Relaxed structures from a DFT study of one NO molecule in hydrogenated amorphous silicon carbonitride (SiCN:H) with 39% H (modelled as Si36N22C28H54)

They can include metastable forms, forms that only their symmetry keeps from distorting, and reference structures, such as a clean host or a free molecule. Many lattices were held, and may come from another functional. Learned potentials proposed many of the starting structures, and made any amorphous part.

A cell of the film with one added NO (28 C, 54 H, 23 N, 1 O and 36 Si atoms, net moment 1 μB), relaxed in r2SCAN+rVV10:
142
Lattice="11.2505 -0.0813 -0.3651 -0.0861 11.3931 0.3412 -0.3669 0.3356 11.7494" pbc="T T T"
Si 7.027 0.376 -0.088
H 9.205 2.804 0.038
C 9.471 3.87 0.052
Si 10.95 8.023 0.122
H 3.562 0.789 0.229
H 6.012 1.398 0.286
H 0.144 5.863 0.299
Si 3.993 6.307 0.34
Si 2.509 8.667 0.351
Si 5.412 8.982 0.37
H 9.242 9.583 0.441
N 9.453 8.624 0.689
Si 8.136 7.495 0.929
N 0.976 9.257 0.863
O 0.974 1.996 0.992
N 2.602 7.088 1.028
H 9.577 4.182 1.091
N -0.032 6.465 1.104
N 3.901 9.41 1.164
H 6.019 5.165 1.278
N 1.214 3.038 1.454
C 6.596 8.334 1.645
C 5.16 5.69 1.714
H 8.831 11.148 1.71
C 7.751 11.292 1.842
H 9.645 6.203 2.041
Si 1.337 6.681 2.139
H 7.739 0.763 2.172
H 4.58 4.942 2.273
N 8.713 6.554 2.282
Si 0.912 9.541 2.554
H 9.312 9.337 2.793
Si 7.09 9.786 2.763
H -0.08 10.608 2.786
Si 5.727 7.087 2.852
Si 3.93 9.305 2.939
H 10.994 4.598 3.003
N 0.533 7.949 3.114
H 2.049 1.083 3.258
N 2.125 5.677 3.267
H 4.155 2.974 3.373
N 2.39 9.916 3.388
H 5.269 11.351 3.378
H 9.683 1.033 3.545
H 9.384 4.173 3.572
H 1.804 4.777 3.619
N 4.204 7.662 3.594
C 8.625 9.209 3.65
C 5.423 10.276 3.564
C 10.447 4.183 3.85
Si 8.578 7.343 3.853
H 10.76 3.144 3.978
N 6.897 6.974 4.157
C 1.872 0.896 4.32
H 5.298 2.038 4.368
C 4.437 2.72 4.404
Si 3.055 6.604 4.433
C 9.351 0.63 4.508
H 0.867 1.273 4.54
H 8.295 0.897 4.643
H 6.067 4.892 4.581
H 5.454 10.149 4.656
Si 0.315 7.979 4.826
Si 9.522 10.169 4.944
Si 1.796 10.49 4.931
H 6.514 6.934 5.096
C 10.017 6.967 5.115
H 9.914 1.141 5.3
Si 2.992 1.972 5.29
Si 4.975 4.261 5.334
C 0.084 9.813 5.324
Si 10.52 5.185 5.425
N 1.904 7.487 5.398
N 1.913 3.279 5.536
N 3.65 5.407 5.562
H 0.991 2.934 5.794
H 8.279 4.527 6.118
Si 2.317 4.633 6.483
C 9.276 4.467 6.578
H 7.906 9.267 6.561
C 8.987 9.483 6.611
C 2.43 9.999 6.615
N 0.754 5.273 6.713
H 5.026 10.711 6.725
H 6.412 2.952 6.769
H 9.495 3.404 6.765
Si 9.89 7.834 6.842
N 3.549 1.363 6.855
C 5.587 3.65 7.001
Si 2.115 8.101 6.993
H 6.776 6.037 7.067
Si 0.625 10.003 7.145
Si 3.727 11.008 7.404
H 0.678 5.966 7.462
H 8.915 0.573 7.568
H 4.257 7.472 7.641
Si 4.221 2.689 7.844
C 0.424 8.238 7.806
H 6.387 8.377 7.953
C 3.026 4.149 8.137
Si 6.351 5 8.065
Si 9.306 10.563 8.096
Si 9.246 5.282 8.248
N 9.022 7.026 8.152
C 3.315 7.437 8.209
H 6.402 11.171 8.445
H 2.143 3.801 8.7
C -0.072 10.688 8.741
H 0.337 0.252 8.824
N 6.043 8.585 8.89
H 6.043 1.766 9.019
H 10.535 4.991 8.953
H 7.988 3.428 9.1
C 7.816 4.516 9.12
Si 3.595 5.7 9.07
N 3.81 10.462 9.051
N 5.332 5.823 9.198
C 4.988 1.862 9.304
Si 0.447 8.975 9.523
C 8.427 9.79 9.545
Si 6.615 10.138 9.487
Si 3.502 8.761 9.559
Si 8.859 7.935 9.671
Si 5.926 7.257 10.018
H 4.964 2.562 10.15
N 10.528 8.143 10.183
Si 4.242 11.624 10.281
N 1.97 8.954 10.37
H 8.942 10.272 10.382
H 2.488 1.715 10.463
H 7.647 1.371 10.754
C 2.99 5.406 10.829
Si 7.725 5.084 10.897
H 1.892 5.383 10.881
C 7.632 6.998 10.893
C 2.878 0.823 10.975
H 3.333 4.378 11.026
C 4.516 7.951 10.994
C 5.723 10.723 11.073
H 10.071 4.3 11.299
H 1.96 11.519 11.422
H 6.478 4.577 11.528

A cell of the film with one added NO (28 C, 54 H, 23 N, 1 O and 36 Si atoms, net moment 1 μB), relaxed in r2SCAN+rVV10:
142
Lattice="11.2505 -0.0813 -0.3651 -0.0861 11.3931 0.3412 -0.3669 0.3356 11.7494" pbc="T T T"
Si 7.019 0.376 -0.084
H 9.224 2.8 0.026
C 9.488 3.866 0.043
Si 10.948 8.022 0.123
H 3.558 0.778 0.236
H 6 1.393 0.293
H 0.147 5.868 0.295
Si 3.989 6.304 0.339
Si 2.506 8.665 0.352
Si 5.409 8.98 0.372
H 9.241 9.582 0.446
N 9.451 8.621 0.69
N 1.048 2.209 0.874
Si 8.134 7.492 0.93
N 0.974 9.256 0.863
N 2.6 7.086 1.03
H 9.602 4.175 1.083
N -0.032 6.463 1.104
N 3.898 9.409 1.165
H 6.014 5.161 1.278
O 1.579 3.077 1.447
C 6.593 8.331 1.645
C 5.156 5.687 1.714
H 8.827 11.147 1.707
C 7.747 11.29 1.843
H 9.642 6.199 2.042
Si 1.335 6.682 2.141
H 7.737 0.76 2.174
H 4.574 4.939 2.272
N 8.71 6.551 2.283
Si 0.909 9.541 2.555
H 9.309 9.334 2.795
Si 7.087 9.784 2.764
H -0.084 10.606 2.786
Si 5.723 7.084 2.852
Si 3.927 9.304 2.94
H 11.002 4.58 3.005
N 0.529 7.949 3.115
H 2.025 1.09 3.261
N 2.121 5.677 3.27
H 4.15 2.972 3.373
N 2.387 9.917 3.389
H 5.267 11.349 3.381
H 9.678 1.029 3.547
H 9.383 4.181 3.566
H 1.797 4.782 3.631
N 4.201 7.661 3.594
C 5.42 10.274 3.566
C 8.622 9.207 3.651
C 10.444 4.178 3.852
Si 8.575 7.341 3.854
H 10.74 3.135 3.987
N 6.893 6.97 4.157
C 1.861 0.895 4.325
H 5.293 2.036 4.368
C 4.433 2.718 4.404
Si 3.053 6.604 4.434
C 9.346 0.627 4.51
H 8.289 0.893 4.644
H 0.857 1.268 4.557
H 6.065 4.888 4.582
H 5.451 10.145 4.657
Si 0.312 7.978 4.827
Si 9.518 10.166 4.946
Si 1.791 10.49 4.931
H 6.511 6.93 5.096
C 10.015 6.965 5.115
H 9.908 1.138 5.302
Si 2.986 1.971 5.29
Si 4.972 4.258 5.335
C 0.08 9.811 5.326
Si 10.517 5.183 5.424
N 1.902 7.487 5.399
N 1.909 3.281 5.534
N 3.648 5.406 5.562
H 0.987 2.937 5.791
H 8.275 4.526 6.117
Si 2.314 4.633 6.483
C 9.272 4.465 6.577
H 7.902 9.263 6.563
C 8.983 9.48 6.612
C 2.427 9.999 6.615
N 0.751 5.272 6.712
H 5.022 10.712 6.728
H 6.408 2.948 6.77
H 9.491 3.402 6.764
Si 9.888 7.831 6.843
N 3.543 1.362 6.856
C 5.584 3.647 7.002
Si 2.113 8.1 6.993
H 6.774 6.033 7.069
Si 0.621 10.001 7.146
Si 3.722 11.008 7.405
H 0.675 5.966 7.461
H 8.911 0.57 7.569
H 4.255 7.472 7.639
Si 4.216 2.688 7.845
C 0.422 8.236 7.807
H 6.383 8.376 7.956
C 3.023 4.148 8.136
Si 6.349 4.997 8.067
Si 9.302 10.56 8.097
Si 9.244 5.279 8.247
N 9.019 7.023 8.153
C 3.314 7.436 8.208
H 6.399 11.169 8.447
H 2.139 3.802 8.7
C -0.076 10.686 8.743
H 0.333 0.249 8.826
H 10.534 4.988 8.95
N 6.039 8.583 8.893
H 6.036 1.766 9.023
H 7.987 3.425 9.1
C 7.815 4.512 9.121
Si 3.593 5.699 9.07
N 3.806 10.462 9.053
N 5.33 5.82 9.2
C 4.981 1.861 9.307
Si 0.445 8.972 9.524
C 8.424 9.787 9.547
Si 6.612 10.136 9.49
Si 3.5 8.759 9.56
Si 8.856 7.932 9.672
Si 5.924 7.253 10.02
H 4.955 2.562 10.152
N 10.525 8.14 10.184
Si 4.237 11.623 10.283
N 1.968 8.951 10.371
H 8.94 10.269 10.384
H 2.487 1.72 10.471
H 7.635 1.378 10.758
C 2.983 5.408 10.826
Si 7.732 5.08 10.898
H 1.885 5.391 10.876
C 7.631 6.994 10.894
C 2.87 0.822 10.979
H 3.318 4.378 11.026
C 4.513 7.949 10.995
C 5.718 10.722 11.075
H 10.082 4.3 11.28
H 1.949 11.521 11.42
H 6.49 4.568 11.538

A cell of the film with one added NO (28 C, 54 H, 23 N, 1 O and 36 Si atoms, net moment 1 μB), relaxed in r2SCAN+rVV10:
142
Lattice="11.2505 -0.0813 -0.3651 -0.0861 11.3931 0.3412 -0.3669 0.3356 11.7494" pbc="T T T"
Si 7.015 0.379 -0.081
H 9.165 2.807 0.102
C 9.422 3.874 0.129
Si 10.954 8.024 0.119
H 3.526 0.78 0.219
H 5.984 1.381 0.306
H 0.152 5.872 0.287
Si 3.997 6.304 0.336
Si 2.513 8.664 0.348
Si 5.415 8.981 0.368
H 9.244 9.582 0.44
N 9.457 8.623 0.687
Si 8.14 7.494 0.928
N 0.981 9.256 0.86
N 2.607 7.086 1.027
N -0.027 6.465 1.098
H 9.439 4.193 1.172
N 3.904 9.409 1.16
H 6.021 5.16 1.277
C 6.599 8.332 1.643
C 5.163 5.687 1.711
H 8.83 11.147 1.698
C 7.751 11.29 1.841
H 9.648 6.202 2.04
Si 1.34 6.681 2.136
H 7.746 0.76 2.173
H 4.581 4.941 2.27
N 8.717 6.553 2.281
Si 0.915 9.538 2.552
Si 5.73 7.084 2.848
H 9.315 9.334 2.794
Si 7.092 9.784 2.762
H -0.078 10.605 2.781
Si 3.932 9.304 2.935
H 10.988 4.574 3.004
N 0.533 7.947 3.11
H 1.998 1.108 3.264
N 2.128 5.668 3.259
H 4.163 2.968 3.372
N 2.393 9.918 3.384
H 5.272 11.347 3.381
H 9.679 1.029 3.549
H 9.38 4.17 3.589
H 1.769 4.799 3.65
N 4.206 7.659 3.588
C 8.627 9.206 3.65
C 5.425 10.273 3.564
C 10.445 4.173 3.862
Si 8.58 7.34 3.853
H 10.748 3.132 3.995
N 6.898 6.97 4.154
C 1.858 0.896 4.329
H 5.298 2.029 4.372
C 4.439 2.714 4.404
Si 3.06 6.599 4.426
C 9.35 0.624 4.511
H 8.293 0.886 4.648
H 0.858 1.259 4.59
H 6.072 4.883 4.577
H 5.455 10.141 4.655
Si 0.317 7.974 4.823
Si 9.524 10.163 4.945
Si 1.797 10.488 4.926
H 6.515 6.928 5.094
C 10.02 6.961 5.115
H 9.911 1.136 5.304
Si 2.991 1.97 5.29
Si 4.98 4.255 5.333
C 0.087 9.806 5.32
Si 10.526 5.181 5.43
N 1.908 7.481 5.391
N 1.915 3.28 5.536
N 3.655 5.404 5.557
H 0.996 2.934 5.805
H 8.291 4.502 6.133
Si 2.324 4.632 6.484
C 9.29 4.457 6.591
H 7.911 9.261 6.565
C 8.992 9.477 6.613
C 2.435 9.995 6.608
N 0.762 5.273 6.716
H 5.03 10.711 6.722
H 6.418 2.946 6.766
H 9.524 3.398 6.78
Si 9.896 7.828 6.842
N 3.549 1.36 6.854
C 5.594 3.645 7.001
Si 2.122 8.095 6.987
H 6.797 6.024 7.068
Si 0.629 9.993 7.138
Si 3.729 11.006 7.4
H 0.687 5.97 7.462
H 8.923 0.572 7.561
H 4.264 7.471 7.636
Si 4.225 2.686 7.843
C 0.431 8.228 7.803
H 6.388 8.381 7.95
C 3.034 4.147 8.135
Si 6.36 4.993 8.067
Si 9.313 10.563 8.094
N 9.028 7.021 8.155
C 3.322 7.434 8.204
Si 9.251 5.278 8.257
H 6.407 11.173 8.444
H 2.152 3.799 8.699
C -0.064 10.681 8.731
N 6.049 8.587 8.89
H 6.045 1.764 9.022
H 10.539 4.987 8.97
N 3.813 10.459 9.047
H 7.991 3.42 9.112
C 7.824 4.508 9.13
Si 3.604 5.697 9.066
H 0.27 11.636 9.144
N 5.34 5.824 9.192
C 4.989 1.859 9.304
Si 0.453 8.969 9.518
C 8.433 9.792 9.545
Si 6.621 10.14 9.487
Si 3.507 8.758 9.555
Si 8.863 7.935 9.672
O 10.47 1.875 9.998
Si 5.932 7.257 10.015
H 4.962 2.559 10.15
N 0.11 2.681 10.155
N 10.532 8.142 10.18
Si 4.243 11.621 10.277
H 2.491 1.712 10.437
N 1.975 8.948 10.367
H 8.949 10.276 10.381
H 7.62 1.398 10.764
C 2.993 5.407 10.823
Si 7.719 5.083 10.906
H 1.895 5.39 10.868
C 7.635 6.998 10.892
C 2.865 0.817 10.957
H 3.325 4.377 11.024
C 4.52 7.95 10.991
C 5.724 10.723 11.071
H 1.945 11.511 11.38
H 10.059 4.31 11.461
H 6.453 4.588 11.51

A cell of the film with one added NO (28 C, 54 H, 23 N, 1 O and 36 Si atoms, net moment 1 μB), relaxed in r2SCAN+rVV10:
142
Lattice="11.2505 -0.0813 -0.3651 -0.0861 11.3931 0.3412 -0.3669 0.3356 11.7494" pbc="T T T"
Si 7.046 0.384 -0.108
H 9.165 2.821 0.082
C 9.458 3.879 0.073
Si 10.952 8.045 0.104
H 3.56 0.806 0.208
H 6.046 1.429 0.242
H 0.147 5.891 0.274
Si 3.995 6.323 0.324
Si 2.516 8.685 0.335
Si 5.418 8.997 0.355
H 9.259 9.613 0.443
N 9.457 8.646 0.672
N 0.981 9.279 0.848
Si 8.142 7.515 0.913
N 2.606 7.107 1.016
H 9.544 4.21 1.109
N -0.028 6.486 1.084
N 3.908 9.426 1.149
H 6.02 5.179 1.258
C 6.6 8.349 1.63
C 5.163 5.704 1.697
H 8.831 11.177 1.714
C 7.748 11.309 1.834
H 9.65 6.22 2.025
Si 1.338 6.699 2.123
H 7.719 0.782 2.159
H 4.583 4.956 2.256
N 8.718 6.572 2.265
Si 0.916 9.555 2.544
Si 5.731 7.1 2.834
H 9.314 9.351 2.779
Si 7.092 9.8 2.751
H -0.075 10.622 2.774
Si 3.934 9.319 2.924
H 10.995 4.592 2.988
N 0.534 7.964 3.098
H 2.006 1.121 3.247
N 2.127 5.686 3.246
H 4.164 2.985 3.357
N 2.395 9.933 3.372
H 5.274 11.361 3.378
H 9.677 1.048 3.533
H 9.383 4.192 3.565
H 1.77 4.816 3.636
N 4.207 7.674 3.575
C 8.628 9.223 3.636
C 5.426 10.286 3.556
C 10.446 4.192 3.843
Si 8.582 7.357 3.838
H 10.745 3.15 3.976
N 6.9 6.986 4.14
C 1.862 0.913 4.312
H 5.3 2.049 4.358
C 4.44 2.732 4.389
Si 3.06 6.617 4.414
C 9.349 0.642 4.496
H 8.292 0.903 4.633
H 0.86 1.277 4.567
H 6.069 4.904 4.562
H 5.456 10.149 4.647
Si 0.318 7.993 4.811
Si 9.525 10.181 4.931
Si 1.799 10.506 4.914
H 6.517 6.944 5.08
C 10.021 6.979 5.1
H 9.91 1.154 5.289
Si 2.992 1.987 5.274
Si 4.979 4.275 5.318
C 0.088 9.826 5.308
Si 10.524 5.198 5.413
N 1.908 7.5 5.379
N 1.915 3.297 5.52
N 3.653 5.421 5.544
H 0.995 2.952 5.782
H 8.286 4.533 6.111
Si 2.322 4.648 6.47
H 7.911 9.28 6.55
C 9.284 4.477 6.569
C 8.993 9.496 6.597
C 2.435 10.013 6.597
N 0.76 5.289 6.7
H 5.03 10.728 6.707
N 3.551 1.377 6.839
H 6.417 2.966 6.751
H 9.509 3.414 6.754
Si 9.896 7.846 6.828
C 5.593 3.665 6.985
Si 2.12 8.113 6.975
H 6.787 6.048 7.058
Si 0.629 10.015 7.128
H 0.684 5.984 7.447
Si 3.731 11.023 7.387
H 8.921 0.586 7.56
H 4.262 7.484 7.623
Si 4.227 2.702 7.827
C 0.43 8.251 7.79
H 6.384 8.384 7.937
C 3.032 4.162 8.122
Si 6.358 5.011 8.054
N 9.03 7.035 8.137
Si 9.312 10.575 8.084
Si 9.255 5.291 8.238
C 3.32 7.45 8.192
H 6.406 11.181 8.425
H 2.15 3.814 8.685
C -0.065 10.703 8.723
H 0.347 0.268 8.8
H 10.542 5.001 8.946
N 6.038 8.595 8.874
H 6.054 1.782 9
N 3.817 10.477 9.034
H 7.995 3.439 9.093
C 7.824 4.527 9.111
Si 3.6 5.713 9.055
N 5.337 5.835 9.185
C 4.998 1.875 9.285
Si 3.51 8.775 9.542
Si 0.454 8.99 9.507
C 8.427 9.794 9.523
Si 6.619 10.146 9.466
Si 8.864 7.947 9.653
Si 5.931 7.268 10.005
H 4.972 2.576 10.13
N 10.533 8.16 10.166
Si 4.255 11.638 10.262
H 2.488 1.714 10.434
N 1.976 8.97 10.355
H 8.936 10.273 10.364
H 7.684 1.355 10.732
C 2.987 5.426 10.812
Si 7.733 5.098 10.888
H 1.889 5.413 10.857
C 7.638 7.012 10.878
C 2.888 0.831 10.952
H 3.319 4.396 11.015
C 4.52 7.966 10.98
C 5.732 10.735 11.054
N 10.372 0.662 11.162
O -0.214 1.626 11.153
H 10.073 4.273 11.346
H 1.983 11.512 11.393
H 6.479 4.596 11.511

A cell of the film with one added NO (28 C, 54 H, 23 N, 1 O and 36 Si atoms, net moment 1 μB), relaxed in r2SCAN+rVV10:
142
Lattice="11.2505 -0.0813 -0.3651 -0.0861 11.3931 0.3412 -0.3669 0.3356 11.7494" pbc="T T T"
Si 7.026 0.366 -0.096
H 9.194 2.797 0.062
C 9.48 3.857 0.052
Si 10.953 8.016 0.121
H 3.549 0.796 0.219
H 6.007 1.379 0.283
H 0.147 5.86 0.297
Si 3.993 6.303 0.338
Si 2.512 8.663 0.349
Si 5.413 8.975 0.368
H 9.242 9.571 0.434
N 9.456 8.615 0.689
Si 8.139 7.484 0.925
N 0.978 9.251 0.861
N 2.607 7.085 1.031
H 9.596 4.185 1.085
N -0.025 6.46 1.104
H 6.033 5.187 1.246
N 3.904 9.405 1.163
C 6.597 8.323 1.641
C 5.17 5.685 1.707
H 8.839 11.127 1.689
C 7.76 11.272 1.826
H 9.65 6.195 2.038
Si 1.341 6.68 2.141
H 7.753 0.733 2.167
H 4.606 4.916 2.256
N 8.717 6.544 2.28
N 7.057 3.111 2.365
Si 0.915 9.536 2.553
H 9.315 9.327 2.792
Si 7.093 9.774 2.755
H -0.078 10.603 2.782
Si 5.729 7.08 2.851
Si 3.933 9.304 2.938
N 0.534 7.946 3.113
H 1.998 1.112 3.266
N 2.141 5.67 3.261
H 4.138 2.966 3.382
H -0.114 4.601 3.409
N 2.392 9.919 3.387
H 5.278 11.349 3.362
H 9.65 1.03 3.547
O 7.424 3.186 3.47
H 9.457 4.297 3.5
N 4.209 7.659 3.596
C 8.626 9.2 3.647
C 5.429 10.275 3.557
H 1.793 4.798 3.654
C 10.488 4.191 3.856
Si 8.582 7.335 3.851
H 10.66 3.125 4.02
N 6.902 6.959 4.153
C 1.845 0.9 4.33
H 5.261 2.031 4.398
C 4.409 2.722 4.418
Si 3.056 6.603 4.436
C 9.33 0.619 4.51
H 0.839 1.257 4.576
H 6.019 4.926 4.597
H 5.462 10.155 4.649
H 8.27 0.868 4.653
Si 0.313 7.979 4.825
Si 9.519 10.162 4.943
Si 1.792 10.492 4.927
H 6.519 6.928 5.093
C 10.019 6.966 5.114
H 9.887 1.137 5.302
Si 2.963 1.977 5.302
Si 4.949 4.262 5.347
C 0.082 9.811 5.322
Si 10.527 5.188 5.428
N 1.901 7.486 5.395
N 1.886 3.284 5.551
N 3.629 5.408 5.578
H 0.96 2.945 5.8
H 8.272 4.536 6.094
Si 2.302 4.634 6.5
C 9.266 4.467 6.561
H 7.904 9.262 6.563
C 8.985 9.478 6.61
C 2.428 9.998 6.611
H 9.478 3.402 6.744
N 0.747 5.284 6.737
H 5.021 10.723 6.721
H 6.401 2.948 6.758
Si 9.89 7.831 6.841
N 3.53 1.362 6.862
C 5.579 3.645 7.003
Si 2.114 8.098 6.991
H 6.772 6.03 7.067
Si 0.624 10.001 7.143
Si 3.721 11.009 7.403
H 0.671 5.981 7.482
H 8.913 0.568 7.569
H 4.255 7.464 7.638
Si 4.214 2.683 7.848
C 0.424 8.237 7.805
H 6.386 8.365 7.95
C 3.021 4.142 8.146
Si 6.348 4.992 8.065
N 9.023 7.02 8.148
Si 9.305 10.558 8.095
Si 9.242 5.273 8.236
C 3.313 7.431 8.207
H 6.402 11.161 8.439
H 2.142 3.795 8.715
C -0.073 10.685 8.741
H 0.335 0.249 8.824
H 10.532 4.978 8.935
N 6.042 8.575 8.888
H 6.04 1.758 9.015
N 3.809 10.456 9.048
H 7.989 3.42 9.092
C 7.817 4.507 9.113
Si 3.594 5.695 9.072
N 5.33 5.816 9.199
C 4.986 1.853 9.304
Si 0.448 8.971 9.522
C 8.426 9.781 9.543
Si 6.614 10.128 9.483
Si 3.503 8.755 9.556
Si 8.86 7.927 9.668
Si 5.928 7.247 10.017
H 4.965 2.553 10.15
N 10.529 8.136 10.181
Si 4.24 11.617 10.28
H 2.475 1.697 10.446
N 1.971 8.947 10.369
H 8.94 10.265 10.381
H 7.643 1.364 10.744
C 2.986 5.404 10.83
Si 7.734 5.073 10.892
H 1.888 5.389 10.879
C 7.635 6.989 10.889
C 2.87 0.814 10.968
H 3.321 4.374 11.03
C 4.517 7.944 10.992
C 5.722 10.713 11.067
H 10.08 4.26 11.293
H 1.958 11.504 11.42
H 6.481 4.573 11.511

A cell of the film with one added NO (28 C, 54 H, 23 N, 1 O and 36 Si atoms, net moment 1 μB), relaxed in r2SCAN+rVV10:
142
Lattice="11.2505 -0.0813 -0.3651 -0.0861 11.3931 0.3412 -0.3669 0.3356 11.7494" pbc="T T T"
Si 7.025 0.366 -0.092
H 9.188 2.794 0.07
C 9.475 3.855 0.058
Si 10.951 8.016 0.12
H 3.546 0.795 0.216
H 6.005 1.379 0.291
H 0.145 5.859 0.296
Si 3.991 6.304 0.334
Si 2.51 8.664 0.348
Si 5.412 8.975 0.366
H 9.239 9.57 0.435
N 9.454 8.613 0.688
Si 8.137 7.482 0.926
N 0.976 9.252 0.86
N 2.604 7.086 1.027
H 9.586 4.186 1.091
N -0.028 6.458 1.103
H 6.027 5.186 1.246
N 3.903 9.406 1.161
C 6.596 8.322 1.64
C 5.164 5.686 1.702
H 8.837 11.122 1.689
C 7.759 11.27 1.828
H 9.647 6.193 2.039
Si 1.34 6.68 2.138
H 7.755 0.737 2.162
H 4.601 4.917 2.251
N 8.714 6.541 2.28
O 7.139 3.167 2.427
Si 0.913 9.537 2.551
Si 5.725 7.079 2.846
H 9.31 9.318 2.794
Si 7.092 9.774 2.755
H -0.082 10.602 2.782
Si 3.931 9.305 2.936
N 0.534 7.946 3.112
H 1.974 1.118 3.273
N 2.14 5.67 3.257
H 4.128 2.959 3.377
H -0.118 4.613 3.406
N 2.39 9.921 3.385
H 5.279 11.348 3.365
H 9.656 1.023 3.541
H 9.461 4.292 3.515
N 7.411 3.315 3.554
N 4.207 7.66 3.593
C 8.621 9.194 3.649
C 5.427 10.274 3.556
H 1.792 4.798 3.651
C 10.498 4.191 3.857
Si 8.577 7.328 3.852
H 10.682 3.126 4.014
N 6.895 6.949 4.152
C 1.833 0.898 4.336
H 5.253 2.02 4.388
C 4.402 2.712 4.412
Si 3.057 6.603 4.431
C 9.328 0.617 4.505
H 8.267 0.867 4.639
H 0.828 1.251 4.596
H 6.03 4.896 4.572
H 5.46 10.152 4.649
Si 0.312 7.976 4.824
Si 9.516 10.158 4.942
Si 1.788 10.49 4.926
H 6.508 6.939 5.09
C 10.018 6.962 5.114
H 9.88 1.137 5.298
Si 2.958 1.973 5.301
Si 4.95 4.251 5.338
C 0.079 9.807 5.322
Si 10.532 5.186 5.432
N 1.902 7.484 5.393
N 1.887 3.285 5.551
N 3.637 5.406 5.568
H 0.961 2.949 5.806
H 8.283 4.523 6.099
Si 2.308 4.635 6.497
C 9.276 4.461 6.567
H 7.903 9.259 6.563
C 8.984 9.475 6.61
C 2.427 9.997 6.609
N 0.754 5.285 6.738
H 5.021 10.722 6.719
H 6.407 2.947 6.751
H 9.492 3.397 6.753
Si 9.89 7.828 6.841
N 3.53 1.361 6.86
C 5.584 3.643 6.995
Si 2.114 8.097 6.988
H 6.777 6.028 7.063
Si 0.622 9.999 7.142
Si 3.72 11.008 7.401
H 0.679 5.984 7.482
H 8.912 0.566 7.567
H 4.256 7.467 7.636
Si 4.218 2.682 7.844
C 0.424 8.235 7.804
H 6.391 8.366 7.951
C 3.028 4.142 8.142
Si 6.351 4.991 8.061
N 9.023 7.017 8.149
Si 9.304 10.556 8.095
Si 9.245 5.271 8.24
C 3.314 7.432 8.204
H 6.404 11.16 8.439
H 2.147 3.795 8.708
C -0.074 10.683 8.74
H 10.533 4.979 8.945
N 6.044 8.575 8.887
H 6.044 1.756 9.011
N 3.81 10.456 9.046
H 7.989 3.418 9.092
C 7.817 4.505 9.114
Si 3.597 5.695 9.069
N 5.333 5.816 9.194
H 0.248 11.64 9.163
C 4.99 1.853 9.3
Si 0.447 8.97 9.521
C 8.427 9.78 9.544
Si 6.614 10.129 9.483
Si 3.502 8.755 9.554
Si 8.86 7.926 9.669
Si 5.928 7.247 10.015
H 4.97 2.553 10.146
N 10.529 8.135 10.181
Si 4.241 11.618 10.277
H 2.477 1.701 10.441
N 1.97 8.947 10.367
H 8.941 10.264 10.381
H 7.639 1.37 10.75
C 2.984 5.406 10.825
Si 7.732 5.071 10.893
H 1.886 5.395 10.869
C 7.634 6.987 10.89
C 2.871 0.816 10.963
H 3.315 4.376 11.027
C 4.516 7.945 10.989
C 5.721 10.714 11.067
H 10.077 4.256 11.305
H 1.958 11.506 11.411
H 6.48 4.568 11.516
